Relaxed surfaces of ZrNi15Sn4 (P4/mmm)

Miller indices refer to the conventional cell with roughly a = 3.7 Å, c = 18.6 Å. A slab's termination, or an adsorbate's site, needn't be the most stable one. Unless it was free, the lattice is the bulk crystal's, which may come from another functional.

A (115) slab (75 Ni, 20 Sn and 5 Zr atoms), relaxed in r2SCAN:
100
Lattice="5.2321 0 0 2.616 22.5759 0 0 0 23.5523" pbc="T T F"
Sn 5.232 2.982 7.308
Sn 2.616 7.477 7.312
Sn 5.232 11.948 7.29
Sn 5.232 21.077 7.279
Zr 2.616 16.507 7.43
Ni 1.263 0.706 7.624
Ni 3.969 0.706 7.624
Ni 2.616 3.016 7.633
Ni 1.349 5.205 7.64
Ni 3.884 5.205 7.64
Ni 1.278 9.709 7.645
Ni 3.954 9.709 7.645
Ni 3.899 14.196 7.578
Ni 6.565 14.196 7.578
Ni 5.232 16.563 7.567
Ni 3.976 18.782 7.626
Ni 6.488 18.782 7.626
Ni 2.616 21.084 7.599
Ni 5.232 7.519 7.65
Ni 2.616 12.012 7.654
Ni 5.232 1.482 9.643
Ni 1.285 3.697 9.646
Ni 3.947 3.697 9.646
Ni 2.616 15.018 9.603
Zr 5.232 15.002 9.6
Ni 3.893 17.259 9.609
Ni 6.571 17.259 9.609
Sn 2.616 19.536 9.646
Ni 3.947 21.762 9.625
Ni 6.517 21.762 9.625
Sn 2.616 1.455 9.666
Ni 2.616 5.991 9.65
Sn 5.232 5.962 9.682
Ni 1.331 8.208 9.659
Ni 3.901 8.208 9.659
Sn 2.616 10.466 9.693
Ni 5.232 10.484 9.655
Ni 3.955 12.699 9.65
Ni 6.509 12.699 9.65
Ni 5.232 19.562 9.658
Ni 1.308 2.194 11.776
Ni 3.924 2.194 11.776
Sn 2.616 4.449 11.784
Ni 5.232 4.452 11.788
Ni 1.314 6.707 11.784
Ni 3.918 6.707 11.784
Ni 2.616 8.953 11.795
Sn 5.232 8.958 11.796
Ni 1.306 11.215 11.797
Ni 3.926 11.215 11.797
Zr 2.616 13.482 11.776
Ni 5.232 13.482 11.776
Ni 3.926 15.748 11.755
Ni 6.538 15.748 11.755
Ni 2.616 18.011 11.758
Sn 5.232 18.006 11.757
Ni 3.918 20.256 11.769
Ni 6.546 20.256 11.769
Sn 2.616 22.514 11.768
Ni 5.232 22.511 11.765
Ni 1.331 0.691 13.906
Ni 3.901 0.691 13.906
Ni 2.616 2.906 13.909
Sn 5.232 2.932 13.886
Ni 1.285 5.201 13.927
Ni 3.947 5.201 13.927
Sn 2.616 7.427 13.907
Ni 5.232 7.402 13.894
Ni 1.339 9.704 13.943
Ni 3.893 9.704 13.943
Ni 2.616 11.945 13.949
Ni 3.955 14.264 13.902
Ni 6.509 14.264 13.902
Sn 2.616 16.497 13.86
Ni 5.232 16.48 13.897
Ni 3.901 18.755 13.894
Ni 6.563 18.755 13.894
Ni 2.616 20.972 13.902
Sn 5.232 21.001 13.87
Zr 5.232 11.962 13.952
Ni 5.232 1.372 15.919
Ni 1.353 3.682 15.928
Ni 3.879 3.682 15.928
Ni 1.256 8.181 15.926
Ni 3.976 8.181 15.926
Ni 2.616 14.952 15.899
Ni 3.954 17.255 15.908
Ni 6.51 17.255 15.908
Ni 5.232 19.445 15.902
Ni 3.884 21.759 15.912
Ni 6.581 21.759 15.912
Ni 2.616 5.88 15.954
Ni 5.232 10.401 15.985
Ni 3.899 12.768 15.975
Ni 6.565 12.768 15.975
Zr 2.616 10.457 16.122
Sn 2.616 1.406 16.245
Sn 2.616 19.486 16.24
Sn 5.232 5.887 16.273
Sn 5.232 15.015 16.263

A (001) slab (15 Ni, 4 Sn and 1 Zr atoms), relaxed in r2SCAN with the first 8 atoms held:
20
Lattice="3.6996 0 0 0 3.6996 0 0 0 31.562" pbc="T T F"
Ni 1.85 0 13.008
Ni 0 1.85 13.008
Sn 0 0 14.843
Ni 1.85 1.85 14.85
Ni 1.85 0 16.685
Ni 0 1.85 16.685
Sn 0 0 18.516
Ni 1.85 1.85 18.508
Sn 0 0 7.376
Ni 1.85 1.85 7.702
Ni 1.85 0 9.331
Ni 0 1.85 9.331
Sn 0 0 11.171
Ni 1.85 1.85 11.168
Ni 1.85 0 20.346
Ni 0 1.85 20.346
Zr 0 0 22.229
Ni 1.85 1.85 22.228
Ni 1.85 0 23.99
Ni 0 1.85 23.99

A (113) slab (75 Ni, 20 Sn and 5 Zr atoms), relaxed in r2SCAN:
100
Lattice="5.2321 0 0 2.616 20.0043 0 0 0 27.5287" pbc="T T F"
Sn 5.232 13.35 7.47
Ni 2.616 13.4 7.714
Ni 3.943 11.248 8.194
Ni 6.521 11.248 8.194
Sn 2.616 9.038 8.299
Ni 3.823 18.908 8.621
Ni 6.641 18.908 8.621
Ni 5.232 9.165 8.669
Zr 5.232 16.76 8.83
Ni 2.616 16.794 8.955
Ni 1.345 6.962 9.136
Ni 3.887 6.962 9.136
Sn 5.232 4.764 9.198
Ni 3.943 14.622 9.415
Ni 6.521 14.622 9.415
Ni 2.616 4.829 9.551
Ni 1.238 2.623 9.973
Ni 3.994 2.623 9.973
Sn 2.616 12.446 10.038
Ni 5.232 12.451 10.004
Sn 2.616 0.468 10.077
Ni 5.232 0.376 10.293
Ni 3.897 10.26 10.49
Ni 6.567 10.26 10.49
Ni 3.986 18.073 10.812
Ni 6.478 18.073 10.812
Ni 2.616 8.128 10.961
Sn 5.232 8.109 11.003
Zr 2.616 15.885 11.323
Ni 5.232 15.858 11.287
Ni 1.284 5.897 11.398
Ni 3.948 5.897 11.398
Sn 2.616 3.714 11.844
Ni 5.232 3.743 11.815
Ni 3.931 13.662 11.884
Ni 6.533 13.662 11.884
Ni 1.321 1.474 12.22
Ni 3.911 1.474 12.22
Sn 5.232 11.44 12.407
Ni 2.616 11.456 12.429
Sn 2.616 19.285 12.66
Ni 5.232 19.318 12.651
Ni 1.317 9.286 12.923
Ni 3.915 9.286 12.923
Ni 3.932 17.091 13.22
Ni 6.532 17.091 13.22
Sn 2.616 7.076 13.347
Ni 5.232 7.086 13.355
Ni 1.308 4.871 13.764
Ni 3.924 4.871 13.764
Ni 2.616 14.873 13.764
Zr 5.232 14.873 13.764
Ni 2.616 2.655 14.174
Sn 5.232 2.665 14.182
Ni 3.932 12.654 14.309
Ni 6.532 12.654 14.309
Ni 1.299 0.455 14.605
Ni 3.933 0.455 14.605
Ni 5.232 10.427 14.878
Sn 2.616 10.46 14.869
Ni 2.616 18.289 15.1
Sn 5.232 18.305 15.122
Ni 1.295 8.267 15.309
Ni 3.937 8.267 15.309
Ni 3.931 16.084 15.645
Ni 6.533 16.084 15.645
Ni 2.616 5.998 15.714
Sn 5.232 6.027 15.685
Ni 1.332 3.844 16.131
Ni 3.9 3.844 16.131
Zr 2.616 13.86 16.206
Ni 5.232 13.887 16.242
Sn 2.616 1.632 16.526
Ni 5.232 1.613 16.568
Ni 3.986 11.672 16.717
Ni 6.478 11.672 16.717
Ni 3.897 19.486 17.039
Ni 6.567 19.486 17.039
Ni 2.616 9.365 17.236
Sn 5.232 9.273 17.451
Sn 2.616 17.299 17.49
Ni 5.232 17.294 17.525
Ni 1.378 7.118 17.555
Ni 3.854 7.118 17.555
Ni 5.232 4.912 17.978
Ni 3.943 15.124 18.113
Ni 6.521 15.124 18.113
Sn 2.616 4.977 18.331
Ni 1.271 2.779 18.392
Ni 3.961 2.779 18.392
Ni 2.616 12.952 18.574
Zr 5.232 12.985 18.699
Ni 2.616 0.576 18.86
Ni 3.823 10.837 18.908
Ni 6.641 10.837 18.908
Sn 5.232 0.704 19.229
Ni 3.943 18.498 19.334
Ni 6.521 18.498 19.334
Ni 2.616 16.346 19.815
Sn 5.232 16.396 20.058

A (112) slab (75 Ni, 20 Sn and 5 Zr atoms), relaxed in r2SCAN with the first 36 atoms held:
100
Lattice="5.2321 0 0 0 19.1299 0 0 0 27.3354" pbc="T T F"
Ni 1.308 3.524 11.527
Ni 3.924 3.524 11.527
Sn 0 9.184 11.776
Ni 2.616 9.191 11.778
Ni 1.308 14.843 12.026
Ni 3.924 14.843 12.026
Ni 0 1.413 12.286
Sn 2.616 1.405 12.284
Ni 1.308 7.061 12.533
Ni 3.924 7.061 12.533
Sn 0 12.717 12.781
Ni 2.616 12.709 12.779
Ni 1.308 18.409 13.04
Ni 3.924 18.409 13.04
Ni 0 4.931 13.287
Sn 2.616 4.938 13.289
Ni 1.308 10.598 13.538
Ni 3.924 10.598 13.538
Zr 0 16.268 13.791
Ni 2.616 16.268 13.791
Ni 1.308 2.808 14.043
Ni 3.924 2.808 14.043
Ni 0 8.475 14.295
Sn 2.616 8.468 14.293
Ni 1.308 14.127 14.542
Ni 3.924 14.127 14.542
Sn 0 0.689 14.801
Ni 2.616 0.697 14.803
Ni 1.308 6.345 15.049
Ni 3.924 6.345 15.049
Ni 0 11.993 15.295
Sn 2.616 12.001 15.297
Ni 1.308 17.693 15.556
Ni 3.924 17.693 15.556
Sn 0 4.223 15.805
Ni 2.616 4.215 15.803
Sn 0 14.117 7.684
Ni 1.193 8.316 7.778
Ni 4.039 8.316 7.778
Ni 2.616 14.143 7.922
Sn 2.616 6.214 8.046
Ni 1.416 0.551 8.243
Ni 3.816 0.551 8.243
Ni 0 6.302 8.399
Ni 1.255 12.078 8.617
Ni 3.977 12.078 8.617
Zr 0 17.602 8.711
Ni 2.616 17.627 8.814
Ni 1.364 4.273 9.134
Ni 3.868 4.273 9.134
Sn 2.616 9.965 9.08
Ni 0 9.954 9.242
Ni 1.294 15.534 9.501
Ni 3.938 15.534 9.501
Sn 0 2.186 9.587
Ni 2.616 2.144 9.782
Ni 1.354 7.775 10.061
Ni 3.878 7.775 10.061
Ni 0 13.44 10.301
Sn 2.616 13.419 10.323
Ni 1.257 19.113 10.549
Ni 3.975 19.113 10.549
Sn 0 5.666 10.823
Ni 2.616 5.682 10.777
Ni 1.318 11.285 11.024
Ni 3.914 11.285 11.024
Ni 0 16.967 11.238
Zr 2.616 16.999 11.27
Ni 1.291 9.904 16.051
Ni 3.942 9.904 16.051
Zr 2.616 15.541 16.318
Ni 0 15.569 16.344
Ni 1.327 2.121 16.548
Ni 3.905 2.121 16.548
Sn 0 7.729 16.753
Ni 2.616 7.721 16.774
Ni 1.257 13.421 17.035
Ni 3.975 13.421 17.035
Ni 0 19.117 17.287
Sn 2.616 19.12 17.257
Ni 1.338 5.596 17.596
Ni 3.894 5.596 17.596
Ni 2.616 11.25 17.807
Sn 0 11.221 18.013
Ni 1.291 17.015 18.085
Ni 3.942 17.015 18.085
Ni 0 3.431 18.247
Ni 1.363 9.122 18.438
Ni 3.869 9.122 18.438
Sn 2.616 3.536 18.509
Ni 2.616 14.918 18.772
Ni 1.281 1.382 18.947
Ni 3.951 1.382 18.947
Zr 0 14.945 18.871
Ni 0 7.068 19.155
Ni 1.418 12.865 19.34
Ni 3.814 12.865 19.34
Sn 2.616 7.077 19.368
Ni 2.616 18.415 19.657
Sn 0 18.485 19.889
